Relaxed structures from a DFT study of gaseous TaO2H; name: hydridodioxotantalum

They can include metastable forms and fragments. An ion may have rearranged or come apart. Learned potentials proposed many of the starting structures.

The neutral form of Ta(O)2H (1 H, 2 O and 1 Ta atoms, singlet), relaxed in ωB97X-D3(BJ):
4
pbc="F F F"
Ta -0.409 -0.014 -0.32
O 0.913 -0.931 -0.931
O 0.158 1.594 -0.08
H -0.662 -0.649 1.331

The cation of Ta(O)2H (1 H, 2 O and 1 Ta atoms, charge +1, doublet), relaxed in ωB97X-D3(BJ):
4
pbc="F F F"
Ta -0.648 0.74 -0.554
O -0.373 -0.926 0.124
O 0.727 1.616 -0.179
H 0.294 -1.43 0.609

The anion of Ta(O)2H (1 H, 2 O and 1 Ta atoms, charge -1, doublet), relaxed in ωB97X-D3(BJ):
4
pbc="F F F"
Ta -0.32 0.023 -0.255
O 0.877 -0.971 -1.082
O 0.236 1.68 -0.037
H -0.793 -0.733 1.374
